Relaxed surfaces of HfHg (P4/nmm)

Miller indices refer to the conventional cell with roughly a = 3.1 Å, c = 8.7 Å. A slab's termination, or an adsorbate's site, needn't be the most stable one. Unless it was free, the lattice is the bulk crystal's, which may come from another functional.

A (001) slab (2 Hf and 2 Hg atoms), relaxed in r2SCAN:
4
Lattice="3.2083 0 0 0 3.2083 0 0 0 21.2227" pbc="T T F"
Hg 2.406 2.406 7.576
Hf 0.802 0.802 9.564
Hf 2.406 2.406 11.659
Hg 0.802 0.802 13.647

A (001) slab with O added as an adsorbate (8 Hf, 8 Hg and 1 O atoms), relaxed in r2SCAN with the first 8 atoms held:
17
Lattice="6.4166 0 0 0 6.4166 0 0 0 21.2227" pbc="T T F"
Hg 2.406 2.406 6.326
Hg 5.615 2.406 6.326
Hg 2.406 5.615 6.326
Hg 5.615 5.615 6.326
Hf 0.802 0.802 8.314
Hf 4.01 0.802 8.314
Hf 0.802 4.01 8.314
Hf 4.01 4.01 8.314
Hf 2.406 2.406 10.341
Hf 5.615 5.615 10.341
Hf 5.615 2.406 10.434
Hf 2.406 5.615 10.465
Hg 0.683 0.921 12.425
Hg 4.13 0.921 12.425
Hg 0.683 3.891 12.425
Hg 4.13 3.891 12.425
O 2.406 5.615 12.483
